Relaxed structures from a DFT study of an adlayer of dmpd on Ru(0001)

They can include metastable forms and reference structures, such as a clean host or a free molecule. Learned potentials proposed many of the starting structures, and made any amorphous part.

A slab (C35H55Ru100), relaxed in rev-vdW-DF2 with the first 50 atoms held:
190
Lattice="13.5531 0 0 -6.7765 11.7373 0 0 0 27.5" pbc="T T F"
Ru 0 1.565 6
Ru 2.711 1.565 6
Ru 5.421 1.565 6
Ru 8.132 1.565 6
Ru 10.842 1.565 6
Ru -1.355 3.912 6
Ru 1.355 3.912 6
Ru 4.066 3.912 6
Ru 6.777 3.912 6
Ru 9.487 3.912 6
Ru -2.711 6.26 6
Ru 0 6.26 6
Ru 2.711 6.26 6
Ru 5.421 6.26 6
Ru 8.132 6.26 6
Ru -4.066 8.607 6
Ru -1.355 8.607 6
Ru 1.355 8.607 6
Ru 4.066 8.607 6
Ru 6.776 8.607 6
Ru -5.421 10.955 6
Ru -2.711 10.955 6
Ru 0 10.955 6
Ru 2.711 10.955 6
Ru 5.421 10.955 6
Ru 1.355 0.782 8.138
Ru 4.066 0.782 8.138
Ru 6.777 0.782 8.138
Ru 9.487 0.782 8.138
Ru 12.198 0.782 8.138
Ru 0 3.13 8.138
Ru 2.711 3.13 8.138
Ru 5.421 3.13 8.138
Ru 8.132 3.13 8.138
Ru 10.843 3.13 8.138
Ru -1.355 5.477 8.138
Ru 1.355 5.477 8.138
Ru 4.066 5.477 8.138
Ru 6.777 5.477 8.138
Ru 9.487 5.477 8.138
Ru -2.711 7.825 8.138
Ru 0 7.825 8.138
Ru 2.711 7.825 8.138
Ru 5.421 7.825 8.138
Ru 8.132 7.825 8.138
Ru -4.066 10.172 8.138
Ru -1.355 10.172 8.138
Ru 1.355 10.172 8.138
Ru 4.066 10.172 8.138
Ru 6.777 10.172 8.138
Ru 0.018 1.564 10.25
Ru 2.708 1.559 10.249
Ru 9.491 3.888 10.245
Ru -2.692 6.253 10.241
Ru 0.008 6.261 10.235
Ru 10.826 1.543 10.296
Ru 5.413 1.573 10.279
Ru 8.133 1.551 10.266
Ru -1.343 3.917 10.267
Ru 1.351 3.92 10.285
Ru 4.063 3.912 10.254
Ru 6.783 3.91 10.273
Ru 2.711 6.268 10.275
Ru 5.419 6.273 10.269
Ru 8.127 6.269 10.264
Ru -4.079 8.621 10.262
Ru -1.337 8.62 10.258
Ru 1.348 8.607 10.257
Ru 4.079 8.615 10.304
Ru 6.785 8.597 10.288
Ru -2.716 10.944 10.273
Ru 5.422 10.944 10.278
Ru -5.394 10.954 10.261
Ru 0.007 10.961 10.265
Ru 2.705 10.963 10.28
Ru 1.374 0.768 12.319
Ru 6.769 0.771 12.3
Ru 12.24 0.763 12.321
Ru 2.736 3.136 12.322
Ru 8.179 3.082 12.309
Ru 10.85 3.142 12.321
Ru 9.447 5.408 12.274
Ru 1.361 5.472 12.339
Ru 4.061 5.519 12.315
Ru 6.741 5.483 12.323
Ru -2.716 7.796 12.293
Ru -0.037 7.839 12.308
Ru 2.703 7.844 12.339
Ru -1.349 10.146 12.308
Ru 4.11 10.215 12.338
Ru 6.807 10.17 12.319
Ru 4.065 0.722 12.447
Ru 5.46 3.142 12.445
Ru -1.383 5.498 12.441
Ru 8.113 7.713 12.443
Ru 5.369 7.908 12.445
Ru 0.061 3.108 12.48
Ru 1.301 10.146 12.466
Ru -4.05 10.157 12.533
Ru 9.551 0.83 12.647
H -2.979 7.341 14.025
C -0.062 1.58 14.073
C 5.293 4.819 14.101
C -0.056 5.972 14.112
C -4.055 7.85 14.09
C 5.192 0.372 14.232
H 12.498 1.009 14.203
C 4.175 2.641 14.188
C -1.21 3.76 14.229
H 4.239 5.269 14.223
H 0.975 5.47 14.245
C 1.791 8.919 14.218
H 6.191 0.867 14.257
H 3.181 3.21 14.265
H 11.318 3.273 14.313
C 8.846 5.438 14.304
H 2.829 8.471 14.27
H 7.48 9.594 14.364
C -5.085 10.095 14.437
C 2.899 11.155 14.39
H 0.741 0.936 14.486
C 8.686 1.698 14.459
H 3.86 10.591 14.489
C 4.068 1.224 14.566
C -0.09 2.931 14.621
C 5.307 3.445 14.589
H 7.974 4.825 14.582
C -1.206 5.194 14.566
H 5.992 5.491 14.626
C 8.585 6.872 14.618
H -0.024 6.958 14.6
C -3.936 9.241 14.559
C 1.72 10.315 14.607
H 7.675 1.383 14.691
H 6.218 7.839 14.663
H -1.532 11.125 14.699
C 9.787 0.814 14.788
H 8.858 2.741 14.768
C 5.134 7.964 14.775
H 1.07 8.303 14.758
H 9.695 5.014 14.858
H 4.624 7.01 14.854
H -5.129 10.999 15.041
H 5.84 10.631 15.195
H -1.947 8.865 15.3
H 2.759 6.239 15.384
H 2.178 1.361 15.624
H 1.829 3.442 15.576
C -2.881 9.34 15.643
C 3.196 0.993 15.774
C 6.093 3.132 15.837
C 0.759 3.346 15.799
H 7.112 3.538 15.812
C -1.88 5.657 15.845
H -2.399 6.62 15.756
H -0.06 9.968 15.79
C 0.824 10.62 15.784
H 11.722 0.805 15.857
C 10.725 1.253 15.885
H 10.824 2.346 15.935
C 4.788 8.852 15.873
H 0.496 11.662 15.852
C 7.96 7.107 15.977
H -2.635 10.344 15.987
H 6.148 2.058 16.058
H 7.024 6.551 16.127
C 5.675 10.048 16.117
H -3.643 11.695 16.105
H 0.424 4.311 16.195
H -2.592 4.916 16.234
H 7.779 8.162 16.209
C 2.994 6.238 16.463
H -3.236 8.776 16.527
H 6.67 9.728 16.465
H 3.616 1.579 16.615
H 0.652 2.603 16.61
H -1.107 5.79 16.625
H 4.026 5.865 16.57
H 5.577 3.613 16.69
H 8.678 6.718 16.726
H 1.396 10.4 16.703
H 10.263 0.934 16.839
C 3.773 8.685 16.795
H 5.257 10.703 16.892
H 2.318 5.524 16.953
C 2.846 7.603 17.079
H 3.661 9.516 17.502
C 1.856 7.798 17.987
H 1.173 6.994 18.264
H 1.72 8.76 18.485

A slab (C35H55Ru100), relaxed in rev-vdW-DF2 with the first 50 atoms held:
190
Lattice="13.5531 0 0 -6.7765 11.7373 0 0 0 27.5" pbc="T T F"
Ru 0 1.565 6
Ru 2.711 1.565 6
Ru 5.421 1.565 6
Ru 8.132 1.565 6
Ru 10.842 1.565 6
Ru -1.355 3.912 6
Ru 1.355 3.912 6
Ru 4.066 3.912 6
Ru 6.777 3.912 6
Ru 9.487 3.912 6
Ru -2.711 6.26 6
Ru 0 6.26 6
Ru 2.711 6.26 6
Ru 5.421 6.26 6
Ru 8.132 6.26 6
Ru -4.066 8.607 6
Ru -1.355 8.607 6
Ru 1.355 8.607 6
Ru 4.066 8.607 6
Ru 6.776 8.607 6
Ru -5.421 10.955 6
Ru -2.711 10.955 6
Ru 0 10.955 6
Ru 2.711 10.955 6
Ru 5.421 10.955 6
Ru 1.355 0.782 8.138
Ru 4.066 0.782 8.138
Ru 6.777 0.782 8.138
Ru 9.487 0.782 8.138
Ru 12.198 0.782 8.138
Ru 0 3.13 8.138
Ru 2.711 3.13 8.138
Ru 5.421 3.13 8.138
Ru 8.132 3.13 8.138
Ru 10.843 3.13 8.138
Ru -1.355 5.477 8.138
Ru 1.355 5.477 8.138
Ru 4.066 5.477 8.138
Ru 6.777 5.477 8.138
Ru 9.487 5.477 8.138
Ru -2.711 7.825 8.138
Ru 0 7.825 8.138
Ru 2.711 7.825 8.138
Ru 5.421 7.825 8.138
Ru 8.132 7.825 8.138
Ru -4.066 10.172 8.138
Ru -1.355 10.172 8.138
Ru 1.355 10.172 8.138
Ru 4.066 10.172 8.138
Ru 6.777 10.172 8.138
Ru 10.837 1.572 10.248
Ru 1.366 3.925 10.248
Ru 5.426 6.268 10.239
Ru -1.345 8.622 10.24
Ru -2.703 10.963 10.239
Ru 2.73 10.956 10.242
Ru 0.006 1.548 10.277
Ru 2.701 1.563 10.276
Ru 5.45 1.585 10.273
Ru 8.127 1.575 10.267
Ru -1.365 3.918 10.272
Ru 4.071 3.892 10.272
Ru 6.782 3.906 10.282
Ru 9.479 3.927 10.28
Ru -2.718 6.246 10.285
Ru 0.021 6.274 10.268
Ru 2.693 6.262 10.27
Ru 8.132 6.257 10.255
Ru -4.082 8.612 10.272
Ru 1.355 8.601 10.268
Ru 4.091 8.624 10.282
Ru 6.773 8.602 10.278
Ru -5.411 10.943 10.262
Ru 5.42 10.945 10.294
Ru -0.013 10.965 10.258
Ru 4.075 0.775 12.306
Ru 6.785 0.806 12.337
Ru 9.528 0.767 12.281
Ru -0.016 3.135 12.311
Ru 2.707 3.14 12.302
Ru 10.873 3.134 12.302
Ru -1.352 5.466 12.326
Ru 4.067 5.472 12.284
Ru 6.745 5.457 12.286
Ru -2.699 7.847 12.291
Ru 2.704 7.83 12.315
Ru 8.169 7.799 12.326
Ru 6.787 10.149 12.344
Ru -1.323 10.2 12.302
Ru 1.33 10.189 12.308
Ru 1.316 0.801 12.437
Ru 12.218 0.831 12.369
Ru 5.348 3.123 12.429
Ru 8.185 3.065 12.51
Ru 1.386 5.483 12.498
Ru 9.529 5.507 12.488
Ru 5.471 7.797 12.476
Ru 0.016 7.869 12.48
Ru -4.029 10.153 12.452
Ru 4.068 10.204 12.559
C 1.086 4.046 14.118
C 5.038 6.412 14.128
C -1.372 8.303 14.15
H 1.535 10.035 14.144
C 2.54 10.646 14.108
H 3.546 0.625 14.187
H 0.064 3.535 14.228
H -1.018 5.661 14.247
H 3.999 5.931 14.161
H -2.316 7.682 14.235
H 2.897 7.977 14.165
C 3.888 8.601 14.238
H 7.019 10.395 14.225
C -5.66 11.164 14.168
C -3.154 11.229 14.174
C -0.024 6.236 14.29
C 8.806 6.673 14.298
C 12.777 0.994 14.445
C 7.536 1.955 14.406
H 7.715 6.804 14.394
H 3.727 2.431 14.545
H 1.87 3.404 14.54
C 8.348 4.269 14.488
C -4.374 10.541 14.547
C 0.674 0.728 14.608
C 8.626 2.873 14.632
H 7.293 4.556 14.581
C 9.319 5.354 14.64
H 5.761 5.758 14.628
C -0.173 7.639 14.633
C 5.029 7.777 14.616
H -1.516 9.283 14.611
H 2.342 11.601 14.604
H 7.7 0.916 14.717
H 6.546 2.311 14.65
H 10.786 2.955 14.706
H 4.042 4.183 14.727
C 1.103 5.401 14.653
H -4.193 7.494 14.747
C 3.647 9.941 14.728
H -2.254 10.919 14.716
C 4.484 3.192 14.773
H 12.158 0.187 14.852
H -1.064 1.938 14.924
H 10.122 1.35 14.969
C 9.945 2.409 15.17
H -2.364 4.61 15.588
C 10.384 5.34 15.728
H 2.649 6.554 15.744
H 1.637 8.261 15.74
H 6.404 9.064 15.721
C 1.335 1.33 15.833
H 2.433 1.319 15.827
C 2.005 5.671 15.84
H -2.702 6.332 15.813
C 5.916 8.088 15.795
C 0.546 8.342 15.764
H -5.147 8.943 15.813
H 0.29 9.412 15.762
C -4.331 9.671 15.779
H 4.79 0.889 15.895
H 6.698 7.325 15.902
H -3.377 9.132 15.874
H 0.998 2.358 16.02
H 2.652 4.802 16.02
C 5.127 2.938 16.065
C 4.111 10.458 16.076
H 5.194 10.499 16.229
H 10.002 2.575 16.264
H 3.712 11.464 16.256
C 5.254 1.651 16.528
H 5.076 5.046 16.528
H 1.012 0.74 16.713
H 6.696 4.339 16.673
H 9.908 5.123 16.703
H 1.391 5.812 16.746
H 0.205 7.932 16.732
H 5.328 8.074 16.73
H -4.426 10.315 16.674
C 5.622 4.143 16.836
H 3.693 9.804 16.863
H -1.542 10.844 17.247
C 5.991 1.07 17.632
C -0.879 11.47 17.849
H 7.613 2.488 17.876
H 5.473 4.022 17.915
C 6.93 1.883 18.492
H -0.307 10.976 18.636
H 7.534 1.22 19.127
H 6.391 2.576 19.153

A slab (C35H55Ru100), relaxed in rev-vdW-DF2 with the first 50 atoms held:
190
Lattice="13.5531 0 0 -6.7765 11.7373 0 0 0 27.5" pbc="T T F"
Ru 0 1.565 6
Ru 2.711 1.565 6
Ru 5.421 1.565 6
Ru 8.132 1.565 6
Ru 10.842 1.565 6
Ru -1.355 3.912 6
Ru 1.355 3.912 6
Ru 4.066 3.912 6
Ru 6.777 3.912 6
Ru 9.487 3.912 6
Ru -2.711 6.26 6
Ru 0 6.26 6
Ru 2.711 6.26 6
Ru 5.421 6.26 6
Ru 8.132 6.26 6
Ru -4.066 8.607 6
Ru -1.355 8.607 6
Ru 1.355 8.607 6
Ru 4.066 8.607 6
Ru 6.776 8.607 6
Ru -5.421 10.955 6
Ru -2.711 10.955 6
Ru 0 10.955 6
Ru 2.711 10.955 6
Ru 5.421 10.955 6
Ru 1.355 0.782 8.138
Ru 4.066 0.782 8.138
Ru 6.777 0.782 8.138
Ru 9.487 0.782 8.138
Ru 12.198 0.782 8.138
Ru 0 3.13 8.138
Ru 2.711 3.13 8.138
Ru 5.421 3.13 8.138
Ru 8.132 3.13 8.138
Ru 10.843 3.13 8.138
Ru -1.355 5.477 8.138
Ru 1.355 5.477 8.138
Ru 4.066 5.477 8.138
Ru 6.777 5.477 8.138
Ru 9.487 5.477 8.138
Ru -2.711 7.825 8.138
Ru 0 7.825 8.138
Ru 2.711 7.825 8.138
Ru 5.421 7.825 8.138
Ru 8.132 7.825 8.138
Ru -4.066 10.172 8.138
Ru -1.355 10.172 8.138
Ru 1.355 10.172 8.138
Ru 4.066 10.172 8.138
Ru 6.777 10.172 8.138
Ru 6.774 8.618 10.234
Ru -2.7 10.954 10.234
Ru 8.142 1.54 10.278
Ru 0.009 1.563 10.266
Ru 2.701 1.554 10.27
Ru 5.441 1.585 10.283
Ru 10.821 1.564 10.286
Ru -1.359 3.916 10.28
Ru 1.343 3.909 10.252
Ru 4.08 3.907 10.264
Ru 6.768 3.9 10.253
Ru 9.509 3.925 10.264
Ru 0 6.244 10.272
Ru -2.719 6.254 10.273
Ru 2.707 6.251 10.269
Ru 5.398 6.271 10.261
Ru 8.141 6.27 10.262
Ru -4.042 8.616 10.278
Ru -1.355 8.614 10.279
Ru 1.353 8.602 10.281
Ru 4.067 8.591 10.268
Ru -5.412 10.955 10.291
Ru 0.014 10.963 10.284
Ru 2.708 10.961 10.262
Ru 5.415 10.961 10.272
Ru 4.075 0.8 12.286
Ru 6.793 0.786 12.325
Ru 12.246 0.783 12.297
Ru -0.009 3.103 12.336
Ru 2.736 3.121 12.316
Ru 10.856 3.078 12.346
Ru 8.136 3.163 12.304
Ru 4.049 5.452 12.332
Ru 6.722 5.501 12.277
Ru -2.716 7.82 12.332
Ru -0.036 7.819 12.332
Ru 2.723 7.808 12.326
Ru 8.154 7.853 12.297
Ru 4.083 10.13 12.313
Ru -1.361 10.168 12.341
Ru 6.742 10.175 12.314
Ru 1.352 0.753 12.423
Ru 5.461 3.101 12.437
Ru -1.42 5.473 12.445
Ru 1.342 10.134 12.427
Ru 1.381 5.489 12.454
Ru 9.413 5.492 12.454
Ru 5.434 7.807 12.453
Ru -4.042 10.181 12.452
Ru 9.583 0.772 12.614
C -2.885 11.136 14.044
H 4.073 0.535 14.146
C 2.695 4.572 14.076
H 7.944 8.209 14.12
C 6.798 8.381 14.069
C 2.623 9.382 14.066
H 7.95 3.666 14.171
C 8.722 4.513 14.248
C 0.241 4.686 14.221
C -1.137 6.781 14.183
H -0.169 7.382 14.246
H 3.686 9.753 14.21
H 2.651 3.438 14.27
C 10.123 1.877 14.425
H 0.206 3.561 14.358
C 6.656 5.909 14.373
H 2.587 8.333 14.441
H 3.653 4.961 14.487
C 6.023 7.244 14.523
H -2.018 10.608 14.506
C 1.509 0.104 14.561
H 6.05 1.529 14.583
H 11.109 2.324 14.633
C 1.513 5.273 14.58
C -1.017 5.373 14.558
C 8.091 5.734 14.621
H 6.62 9.339 14.592
C 1.582 10.273 14.574
C -4.199 10.782 14.559
H -6.247 11.328 14.622
C 1.899 11.695 14.563
C 10.018 0.468 14.716
H 4.452 2.333 14.722
C 5.535 2.502 14.708
H -1.939 7.343 14.692
H 9.299 2.472 14.796
H 6.059 5.079 14.767
H 7.846 0.605 14.87
H 9.563 4.211 14.869
H 5.249 11.349 14.967
H -0.477 1.774 15.326
H -3.562 8.915 15.449
H 0.145 8.851 15.406
H -3.83 6.909 15.504
C 4.321 11.53 15.534
C 0.58 9.835 15.611
C 1.509 1.113 15.675
H -1.848 3.75 15.748
C 8.727 6.523 15.742
H 4.332 6.641 15.732
H 2.415 6.932 15.678
C 5.083 7.437 15.684
H 4.569 8.407 15.653
C -4.199 9.777 15.686
H -0.241 10.566 15.684
C -1.732 4.841 15.772
C 1.627 6.178 15.78
C 0.416 1.853 15.948
H 7.822 2.214 15.913
H -2.71 5.296 15.934
H -5.209 9.424 15.93
C 5.959 3.142 15.969
H 0.688 6.691 16.015
H 3.985 10.575 15.96
H 3.659 1.129 16.128
H 8.1 7.362 16.058
H 3.967 3.969 16.178
H 11.353 0.453 16.38
C 7.202 2.902 16.492
C 2.682 1.206 16.622
H 8.826 5.838 16.604
H 5.656 7.396 16.633
H 1.065 9.796 16.606
H -3.795 10.241 16.604
C 4.911 3.929 16.732
H -1.116 5.067 16.665
H 1.888 5.556 16.658
H 0.383 2.545 16.792
H 5.218 4.957 16.957
H 2.652 2.151 17.181
H 9.617 2.186 17.286
H 2.637 0.39 17.362
H 4.696 3.437 17.692
C 7.883 3.373 17.685
C 9.135 2.913 17.942
H 7 5.313 18.115
C 7.273 4.38 18.632
H 9.696 3.246 18.816
H 6.358 3.997 19.105
H 7.987 4.631 19.428

A slab (C35H55Ru100), relaxed in rev-vdW-DF2 with the first 50 atoms held:
190
Lattice="13.5531 0 0 -6.7765 11.7373 0 0 0 27.5" pbc="T T F"
Ru 0 1.565 6
Ru 2.711 1.565 6
Ru 5.421 1.565 6
Ru 8.132 1.565 6
Ru 10.842 1.565 6
Ru -1.355 3.912 6
Ru 1.355 3.912 6
Ru 4.066 3.912 6
Ru 6.777 3.912 6
Ru 9.487 3.912 6
Ru -2.711 6.26 6
Ru 0 6.26 6
Ru 2.711 6.26 6
Ru 5.421 6.26 6
Ru 8.132 6.26 6
Ru -4.066 8.607 6
Ru -1.355 8.607 6
Ru 1.355 8.607 6
Ru 4.066 8.607 6
Ru 6.776 8.607 6
Ru -5.421 10.955 6
Ru -2.711 10.955 6
Ru 0 10.955 6
Ru 2.711 10.955 6
Ru 5.421 10.955 6
Ru 1.355 0.782 8.138
Ru 4.066 0.782 8.138
Ru 6.777 0.782 8.138
Ru 9.487 0.782 8.138
Ru 12.198 0.782 8.138
Ru 0 3.13 8.138
Ru 2.711 3.13 8.138
Ru 5.421 3.13 8.138
Ru 8.132 3.13 8.138
Ru 10.843 3.13 8.138
Ru -1.355 5.477 8.138
Ru 1.355 5.477 8.138
Ru 4.066 5.477 8.138
Ru 6.777 5.477 8.138
Ru 9.487 5.477 8.138
Ru -2.711 7.825 8.138
Ru 0 7.825 8.138
Ru 2.711 7.825 8.138
Ru 5.421 7.825 8.138
Ru 8.132 7.825 8.138
Ru -4.066 10.172 8.138
Ru -1.355 10.172 8.138
Ru 1.355 10.172 8.138
Ru 4.066 10.172 8.138
Ru 6.777 10.172 8.138
Ru 1.341 3.919 10.245
Ru -2.709 10.954 10.237
Ru 8.139 1.542 10.276
Ru 0.016 1.583 10.272
Ru 2.709 1.566 10.259
Ru 5.427 1.586 10.285
Ru 10.817 1.574 10.282
Ru -1.341 3.921 10.294
Ru 4.082 3.908 10.262
Ru 6.766 3.901 10.261
Ru 9.497 3.925 10.254
Ru -2.72 6.253 10.289
Ru 0 6.25 10.273
Ru 2.708 6.266 10.277
Ru 5.405 6.274 10.256
Ru 8.145 6.261 10.264
Ru -4.042 8.611 10.279
Ru -1.354 8.616 10.275
Ru 1.359 8.602 10.259
Ru 4.07 8.594 10.275
Ru 6.77 8.611 10.255
Ru -5.405 10.941 10.252
Ru 0.003 10.958 10.278
Ru 2.703 10.966 10.273
Ru 5.423 10.953 10.262
Ru 4.054 0.771 12.293
Ru 6.767 0.77 12.316
Ru 12.183 0.815 12.31
Ru 2.744 3.133 12.309
Ru 8.145 3.131 12.316
Ru 10.817 3.143 12.322
Ru 4.062 5.461 12.326
Ru 6.728 5.464 12.284
Ru -2.705 7.834 12.34
Ru -0.022 7.849 12.332
Ru 2.718 7.829 12.321
Ru 8.141 7.844 12.297
Ru 4.09 10.144 12.315
Ru -1.356 10.176 12.325
Ru 6.772 10.19 12.302
Ru 1.361 0.808 12.394
Ru 9.503 0.776 12.429
Ru -0.037 3.055 12.412
Ru 5.45 3.081 12.443
Ru 1.394 5.521 12.441
Ru 1.377 10.198 12.435
Ru -1.393 5.501 12.466
Ru 9.415 5.481 12.506
Ru 5.468 7.811 12.461
Ru -4.011 10.131 12.482
C 2.743 4.697 14.049
H 7.949 8.101 14.149
C 2.672 9.62 14.081
H 3.74 0.549 14.194
H 12.326 0.738 14.2
C -0.434 1.583 14.208
H 8.138 3.411 14.214
H 2.697 3.574 14.249
C 8.914 4.267 14.216
C -1.137 6.891 14.182
C 6.794 8.144 14.162
H 3.791 9.881 14.166
C -3.091 11.152 14.168
C -5.618 11.383 14.239
C 0.311 4.845 14.294
H -0.2 7.549 14.254
H 7.001 10.768 14.335
H 3.728 5.062 14.425
C 6.837 5.645 14.387
C 0.891 1.042 14.548
H 6.234 1.417 14.524
H 0.286 3.753 14.46
C 1.816 10.711 14.523
C 9.246 0.323 14.605
H 4.542 2.002 14.637
C 5.59 2.32 14.644
C -0.959 5.502 14.593
C 1.591 5.452 14.559
C 8.315 5.541 14.551
C 6.154 6.932 14.565
H 2.532 8.632 14.552
C -4.387 10.634 14.577
H -1.965 7.434 14.673
H 6.52 9.027 14.744
H -2.225 10.736 14.709
H 8.475 1.09 14.772
H 9.783 3.937 14.789
H 6.308 4.802 14.846
H -0.866 2.28 14.937
H 0.232 9.47 15.372
H 5.046 10.699 15.373
H -3.72 6.847 15.489
C 0.736 10.433 15.548
H -0.028 11.227 15.545
H 2.595 7.104 15.56
H 4.564 7.996 15.586
C 10.293 0.5 15.661
H 2.699 1.427 15.726
C 1.631 1.679 15.7
H 1.529 2.773 15.72
H -1.755 3.815 15.69
H 4.452 6.219 15.72
C 1.747 6.429 15.694
C 8.882 6.351 15.706
C 5.142 7.066 15.67
C -1.66 4.906 15.783
H -3.576 9.039 15.808
C -4.389 9.779 15.822
H 0.845 7.028 15.865
C 5.849 2.955 15.955
H 3.776 3.59 15.987
H -2.647 5.32 15.971
H 8.174 7.126 16.021
H -5.339 9.259 15.991
H 9.83 2.546 16.071
H 7.756 2.113 16.181
C 4.366 11.086 16.151
C 10.449 1.681 16.296
H 3.747 10.237 16.483
H 1.186 1.303 16.641
C 7.02 2.781 16.638
C 4.654 3.591 16.637
H 9.022 5.681 16.574
H 1.936 5.855 16.622
H 5.682 7.093 16.639
H 1.179 10.417 16.565
H -1.044 5.096 16.684
H -4.225 10.435 16.698
H 4.83 4.621 16.965
H 4.984 11.409 17.002
H 11.184 1.802 17.095
H 4.395 3.009 17.539
H 6.803 5.344 17.776
C 7.411 3.268 17.959
H 8.787 1.67 18.294
C 6.85 4.549 18.536
C 8.345 2.593 18.67
H 5.833 4.419 18.936
H 7.486 4.9 19.36
H 8.681 2.951 19.645

A slab (C42H66Ru100), relaxed in rev-vdW-DF2 with the first 50 atoms held:
208
Lattice="13.5531 0 0 -6.7765 11.7373 0 0 0 27.5" pbc="T T F"
Ru 0 1.565 6
Ru 2.711 1.565 6
Ru 5.421 1.565 6
Ru 8.132 1.565 6
Ru 10.842 1.565 6
Ru -1.355 3.912 6
Ru 1.355 3.912 6
Ru 4.066 3.912 6
Ru 6.777 3.912 6
Ru 9.487 3.912 6
Ru -2.711 6.26 6
Ru 0 6.26 6
Ru 2.711 6.26 6
Ru 5.421 6.26 6
Ru 8.132 6.26 6
Ru -4.066 8.607 6
Ru -1.355 8.607 6
Ru 1.355 8.607 6
Ru 4.066 8.607 6
Ru 6.776 8.607 6
Ru -5.421 10.955 6
Ru -2.711 10.955 6
Ru 0 10.955 6
Ru 2.711 10.955 6
Ru 5.421 10.955 6
Ru 1.355 0.782 8.138
Ru 4.066 0.782 8.138
Ru 6.777 0.782 8.138
Ru 9.487 0.782 8.138
Ru 12.198 0.782 8.138
Ru 0 3.13 8.138
Ru 2.711 3.13 8.138
Ru 5.421 3.13 8.138
Ru 8.132 3.13 8.138
Ru 10.843 3.13 8.138
Ru -1.355 5.477 8.138
Ru 1.355 5.477 8.138
Ru 4.066 5.477 8.138
Ru 6.777 5.477 8.138
Ru 9.487 5.477 8.138
Ru -2.711 7.825 8.138
Ru 0 7.825 8.138
Ru 2.711 7.825 8.138
Ru 5.421 7.825 8.138
Ru 8.132 7.825 8.138
Ru -4.066 10.172 8.138
Ru -1.355 10.172 8.138
Ru 1.355 10.172 8.138
Ru 4.066 10.172 8.138
Ru 6.777 10.172 8.138
Ru 2.715 1.557 10.247
Ru 6.788 8.597 10.25
Ru 5.427 1.536 10.267
Ru 0.003 1.579 10.281
Ru 8.133 1.561 10.265
Ru 10.847 1.58 10.277
Ru -1.355 3.909 10.284
Ru 1.34 3.909 10.261
Ru 4.062 3.927 10.275
Ru 6.777 3.919 10.271
Ru 9.492 3.925 10.287
Ru -2.718 6.259 10.26
Ru -0.006 6.255 10.255
Ru 2.718 6.251 10.254
Ru 5.405 6.255 10.278
Ru 8.139 6.271 10.278
Ru -4.085 8.608 10.269
Ru -1.347 8.608 10.27
Ru 1.361 8.607 10.264
Ru 4.068 8.606 10.265
Ru 2.724 10.947 10.27
Ru -5.418 10.968 10.288
Ru -2.703 10.963 10.274
Ru -0.001 10.955 10.287
Ru 5.418 10.959 10.269
Ru 1.345 0.781 12.337
Ru 9.496 0.768 12.322
Ru 12.231 0.779 12.309
Ru 5.412 3.138 12.304
Ru 2.692 3.152 12.318
Ru -1.375 5.485 12.332
Ru 1.41 5.463 12.321
Ru 6.79 5.48 12.319
Ru 9.459 5.49 12.327
Ru 2.721 7.799 12.324
Ru 5.417 7.842 12.323
Ru -4.071 10.183 12.319
Ru -1.355 10.162 12.344
Ru 1.358 10.178 12.312
Ru 6.778 10.178 12.341
Ru -0.045 3.139 12.398
Ru 8.131 3.191 12.352
Ru 10.84 3.175 12.366
Ru 4.107 5.444 12.423
Ru -2.754 7.844 12.386
Ru 0.049 7.841 12.436
Ru 8.072 7.849 12.435
Ru 4.034 10.205 12.373
Ru 4.026 0.758 12.504
Ru 6.82 0.755 12.461
C 2.85 1.807 14.102
C 7.786 1.905 14.146
C 1.382 6.885 14.063
C 6.761 8.676 14.084
H 6.433 9.826 14.107
C 5.311 1.682 14.21
H 5.29 2.841 14.165
H 2.878 2.966 14.224
H 7.665 3.057 14.207
C -1.082 6.981 14.2
H 5.722 8.153 14.174
C -2.464 9.07 14.173
H 10.041 0.152 14.332
H 1.403 5.75 14.269
H -1.141 5.847 14.302
H -1.51 9.685 14.27
C 3.406 10.775 14.387
H 10.726 2.311 14.525
H 5.794 5.568 14.542
H 2.321 7.304 14.486
C -2.354 7.655 14.477
H 2.392 10.323 14.478
C 4.034 1.142 14.643
C 6.623 1.175 14.599
H 1.912 1.437 14.561
C -0.206 2.954 14.574
C 4.684 5.558 14.592
C 0.186 7.56 14.567
H -3.304 9.596 14.633
H 8.698 1.62 14.68
H -0.182 1.851 14.664
H 4.338 6.603 14.65
H 0.757 3.345 14.938
H -5.135 10.341 14.971
C 10.949 3.078 15.302
H 8.677 4.716 15.318
H -3.195 5.872 15.271
H 9.228 7.242 15.309
C -1.31 3.488 15.408
C -3.274 6.955 15.426
H 12.002 0.538 15.498
H 3.529 8.453 15.542
C 7.289 8.599 15.484
H 1.025 9.303 15.554
C 4.153 10.493 15.642
C 6.856 0.218 15.739
C 0.317 8.487 15.743
H -0.54 11.059 15.689
H 1.132 11.641 15.748
H 6.167 3.778 15.765
C 4.267 4.816 15.804
H -2.494 11.022 15.811
C 3.833 0.28 15.867
C -5.358 9.733 15.863
H 6.079 6.967 15.973
H -0.647 8.914 16.045
H 2.76 0.158 16.056
H 2.609 6.059 16.118
C 5.024 11.415 16.148
C 8.861 4.135 16.224
H -0.171 5.166 16.163
C 9.908 3.307 16.347
C 3.795 9.192 16.312
H -4.414 9.394 16.308
C 5.266 3.84 16.387
C 6.826 7.663 16.361
H 4.868 2.827 16.52
C -0.887 4.41 16.522
C 3.156 5.195 16.507
H -2.963 7.152 16.472
H 0.7 7.907 16.603
H -5.847 10.399 16.59
H 6.656 0.723 16.703
H 4.264 0.778 16.752
H 0.169 1.377 16.84
H 4.612 8.772 16.906
H 8.145 4.256 17.041
H -1.736 4.918 17.002
H 2.915 9.305 16.968
H -0.343 3.837 17.293
H 10.005 1.402 17.354
H 2.646 2.581 17.422
H 5.593 4.191 17.379
C 5.67 11.509 17.45
C -0.156 0.719 17.648
C 10.08 2.477 17.597
C 2.634 4.713 17.781
C 7.081 7.487 17.785
H 11.078 2.612 18.041
H 5.337 6.275 18.035
H -4.353 7.899 18.005
C 2.853 3.291 18.238
H 1.687 6.573 18.233
H 9.314 2.725 18.347
C 1.878 5.542 18.538
C 6.215 6.727 18.501
C 8.244 8.136 18.494
H 8.153 9.233 18.514
H 5.559 9.599 18.503
H 0.31 0.858 18.625
H 3.885 3.111 18.573
C 5.243 10.648 18.613
H 4.147 10.641 18.721
H 2.184 3.054 19.078
H 1.442 5.216 19.483
H 8.296 7.784 19.533
H 5.679 11.03 19.547
H 6.345 6.578 19.574
